Relaxed surfaces of SrK2Br4 (Pbam)

Miller indices refer to the conventional cell with roughly a = 8.3 Å, b = 13.9 Å, c = 4.5 Å. A slab's termination, or an adsorbate's site, needn't be the most stable one. Unless it was free, the lattice is the bulk crystal's, which may come from another functional.

A (111) slab (24 Br, 12 K and 6 Sr atoms), relaxed in r2SCAN:
42
Lattice="9.4084 0 0 2.3037 14.1102 0 0 0 25.9732" pbc="T T F"
Br 2.512 3.488 7.733
Br 6.579 5.748 8.07
Br 2.792 13.917 8.289
K 4.008 10.989 8.397
K 8.834 3.445 8.608
Br 10.321 10.244 8.803
Sr 3.856 5.589 9.245
Br 6.148 1.699 9.424
Sr 9.607 13.093 9.449
K 7.806 8.284 9.57
Br 6.734 12.006 9.903
K 2.984 1.174 9.967
Br 10.388 6.283 10.348
Br 4.532 8.401 10.267
Br 9.694 2.232 11.604
K 1.775 9.316 11.874
Br 4.142 4.373 11.983
Br 9.987 12.681 12.4
K 6.582 2.222 12.63
Br 8.065 8.96 12.78
Sr 1.249 4.735 12.987
Sr 7.105 11.79 12.987
Br 3.84 0.511 13.193
K 5.324 7.248 13.343
Br 4.223 10.9 13.574
Br 7.764 5.097 13.99
K 0.722 0.155 14.099
Br 2.212 7.239 14.369
Br 1.518 3.188 15.626
Br 7.374 1.069 15.706
K 8.921 8.296 16.006
Br 7.475 11.575 16.071
K 4.1 1.186 16.403
Br 5.758 7.771 16.549
Sr 4.602 10.488 16.524
Sr 8.05 3.881 16.728
Br 3.889 13.336 17.17
K 3.072 6.026 17.365
K 10.202 12.592 17.576
Br 2.009 9.664 17.685
Br 5.326 3.722 17.903
Br 9.394 5.983 18.241
